Relaxed structures: P312 SrGeTeO6(11-20) on Fm-3m LiF(100)

1 cell of SrGeTeO6(11-20) on 6 of LiF(100), with [0001] along [011]; the film is strained by +3.9% and −4.1% in the plane and +0.7% along its normal. The learned potential PET-MAD placed the film on the substrate, for up to three pairs of terminations. DFT then relaxed up to 6 Å on each side of the interface, with the rest of the substrate held and the rest of the film rigid, and the same atoms of each slab alone.

The interface (54 F, 8 Ge, 54 Li, 48 O, 8 Sr and 8 Te atoms), relaxed in r2SCAN+rVV10:
180
Lattice="5.6093 0 0 0 8.4139 0 0 0 51.2" pbc="T T F"
F 1.407 1.402 6.68
F 4.212 1.402 6.68
F 1.407 4.207 6.68
F 4.212 4.207 6.68
F 1.407 7.011 6.68
F 4.212 7.011 6.68
Li 0.002 2.803 6.762
Li 2.806 2.803 6.762
Li 0.002 5.607 6.762
Li 2.806 5.607 6.762
Li 0.002 8.412 6.762
Li 2.806 8.412 6.762
F 0.003 -0.001 8.706
F 2.807 -0.001 8.706
Li 1.407 1.404 8.695
Li 4.211 1.404 8.695
F 0.003 2.804 8.706
F 2.807 2.804 8.706
Li 1.407 4.209 8.695
Li 4.211 4.209 8.695
F 0.003 5.609 8.706
F 2.807 5.609 8.706
Li 1.407 7.013 8.695
Li 4.211 7.013 8.695
Li 0 0 10.695
Li 2.805 0 10.695
F 1.402 1.402 10.695
F 4.207 1.402 10.695
Li 0 2.805 10.695
Li 2.805 2.805 10.695
F 1.402 4.207 10.695
F 4.207 4.207 10.695
Li 0 5.609 10.695
Li 2.805 5.609 10.695
F 1.402 7.012 10.695
F 4.207 7.012 10.695
F 0 0 12.678
F 2.805 0 12.678
Li 1.402 1.402 12.678
Li 4.207 1.402 12.678
F 0 2.805 12.678
F 2.805 2.805 12.678
Li 1.402 4.207 12.678
Li 4.207 4.207 12.678
F 0 5.609 12.678
F 2.805 5.609 12.678
Li 1.402 7.012 12.678
Li 4.207 7.012 12.678
Li 0 0 14.662
Li 2.805 0 14.662
F 1.402 1.402 14.662
F 4.207 1.402 14.662
Li 0 2.805 14.662
Li 2.805 2.805 14.662
F 1.402 4.207 14.662
F 4.207 4.207 14.662
Li 0 5.609 14.662
Li 2.805 5.609 14.662
F 1.402 7.012 14.662
F 4.207 7.012 14.662
F 0 0 16.645
F 2.805 0 16.645
Li 1.402 1.402 16.645
Li 4.207 1.402 16.645
F 0 2.805 16.645
F 2.805 2.805 16.645
Li 1.402 4.207 16.645
Li 4.207 4.207 16.645
F 0 5.609 16.645
F 2.805 5.609 16.645
Li 1.402 7.012 16.645
Li 4.207 7.012 16.645
F 1.405 1.405 18.633
F 4.21 1.409 18.605
Li 0.01 2.809 18.631
Li 2.795 2.813 18.627
F 1.402 4.202 18.645
F 4.206 4.2 18.64
Li 5.6 5.613 18.648
F 1.4 7.012 18.643
F 4.208 7.014 18.638
Li 0.011 8.405 18.639
Li 2.794 8.4 18.629
Li 2.81 5.614 18.654
Li 4.187 1.392 20.467
F 2.831 0.016 20.603
F 5.588 0.046 20.647
F 2.818 2.795 20.646
Li 1.416 4.218 20.616
F 2.792 5.599 20.647
F 5.608 5.597 20.617
Li 1.445 1.384 20.661
F 5.605 2.772 20.661
Li 4.18 4.2 20.652
Li 1.42 7.01 20.66
Li 4.183 7.045 20.669
F 1.5 1.377 22.547
F 4.229 4.143 22.544
Li 5.529 5.628 22.53
Li 0.063 2.834 22.594
F 1.341 6.961 22.593
F 4.239 7.138 22.601
Li 0.115 8.371 22.68
Li 2.718 2.939 22.832
Li 2.85 5.625 22.825
F 1.289 4.227 22.884
Li 2.636 8.245 22.911
F 4.725 1.42 23.627
O 2.776 2.693 24.719
O 3.099 5.675 24.665
O 2.697 8.362 24.923
Te 3.803 1.409 25.48
Sr 1.311 4.339 25.646
Ge 3.739 6.927 25.608
O 4.984 8.305 25.811
O 5.09 2.515 26.413
O 5.104 5.866 26.554
O 2.968 1.444 27.214
O 2.87 6.802 27.24
O 2.986 4.112 27.479
Sr 1.102 8.379 27.967
Ge 4.056 2.687 28.083
Te 4.062 5.559 28.132
O 5.191 4.095 28.652
O 5.109 1.501 29.067
O 5.123 6.798 29.123
O 2.953 2.607 29.663
O 2.983 5.671 29.73
O 2.905 8.319 30.053
Te 3.998 1.365 30.669
Sr 1.193 4.164 30.67
Ge 4 6.934 30.669
O 5.094 8.321 31.284
O 5.064 2.636 31.636
O 5.075 5.725 31.631
O 2.924 1.516 32.263
O 2.935 6.845 32.253
O 2.905 4.112 32.605
Ge 4 2.727 33.221
Te 3.998 5.572 33.221
Sr 1.193 8.371 33.221
O 5.094 4.114 33.836
O 5.075 1.518 34.182
O 5.064 6.843 34.187
O 2.935 2.639 34.805
O 2.924 5.723 34.815
O 2.905 8.319 35.156
Te 3.998 1.365 35.773
Sr 1.193 4.164 35.773
Ge 4 6.934 35.773
O 5.094 8.321 36.387
O 5.064 2.636 36.739
O 5.075 5.725 36.734
O 2.924 1.516 37.366
O 2.935 6.845 37.356
O 2.905 4.112 37.708
Ge 4 2.727 38.324
Te 3.998 5.572 38.324
Sr 1.193 8.371 38.325
O 5.094 4.114 38.939
O 4.989 1.437 39.251
O 5.017 6.886 39.289
O 2.891 2.617 39.915
O 2.924 5.708 39.964
O 2.798 8.327 40.432
Te 3.976 1.386 40.9
Ge 3.985 6.928 40.881
Sr 1.543 4.152 41.364
O 5.048 8.334 41.547
O 5.234 2.607 41.721
O 5.25 5.752 41.671
O 3.031 1.729 42.555
O 3.051 6.559 42.554
Sr 1.188 0.053 43.346
Te 4.521 5.573 43.417
Ge 4.579 2.692 43.459
O 3.308 4.081 43.571
O 0.178 4.165 43.726
O 5.236 1.483 44.42
O 5.17 6.845 44.519

The strained slab of P312 SrGeTeO6(11-20) alone (8 Ge, 48 O, 8 Sr and 8 Te atoms), relaxed in r2SCAN+rVV10:
72
Lattice="5.6093 0 0 0 8.4139 0 0 0 33.6" pbc="T T F"
O 2.848 2.627 6.792
O 2.787 5.689 6.891
O 2.236 8.371 7.582
O 4.708 8.292 7.761
Te 3.488 1.358 7.893
Sr 1.207 4.258 7.933
Ge 3.44 6.897 7.851
O 4.944 2.347 8.75
O 4.98 5.93 8.765
O 2.741 1.552 9.622
O 2.786 6.816 9.587
O 2.947 4.132 9.758
Sr 0.862 8.348 9.967
Ge 4.005 2.718 10.422
Te 4.025 5.586 10.404
O 5.189 4.114 10.87
O 5.067 1.497 11.34
O 5.109 6.807 11.386
O 2.978 2.664 12.012
O 3.008 5.643 12.04
O 2.906 8.314 12.358
Te 4 1.359 12.974
Sr 1.195 4.159 12.975
Ge 4.001 6.928 12.974
O 5.096 8.315 13.589
O 5.066 2.63 13.941
O 5.077 5.72 13.936
O 2.925 1.51 14.568
O 2.937 6.84 14.558
O 2.906 4.107 14.91
Ge 4.001 2.721 15.526
Te 4 5.566 15.526
Sr 1.195 8.366 15.526
O 5.096 4.108 16.141
O 5.077 1.512 16.487
O 5.066 6.837 16.492
O 2.937 2.633 17.11
O 2.925 5.717 17.12
O 2.906 8.314 17.461
Te 4 1.359 18.077
Sr 1.195 4.159 18.078
Ge 4.001 6.928 18.078
O 5.096 8.315 18.692
O 5.066 2.63 19.044
O 5.077 5.72 19.039
O 2.925 1.51 19.671
O 2.937 6.84 19.661
O 2.906 4.107 20.013
Ge 4.001 2.721 20.629
Te 4 5.566 20.629
Sr 1.195 8.366 20.63
O 5.096 4.108 21.244
O 4.991 1.431 21.555
O 5.019 6.881 21.594
O 2.893 2.611 22.22
O 2.926 5.702 22.269
O 2.8 8.322 22.737
Te 3.977 1.381 23.205
Ge 3.986 6.923 23.186
Sr 1.544 4.146 23.669
O 5.05 8.329 23.852
O 5.236 2.601 24.026
O 5.251 5.747 23.975
O 3.033 1.724 24.86
O 3.052 6.554 24.859
Sr 1.189 0.047 25.651
Te 4.522 5.567 25.722
Ge 4.581 2.686 25.764
O 3.309 4.075 25.876
O 0.18 4.16 26.031
O 5.238 1.477 26.724
O 5.172 6.839 26.824
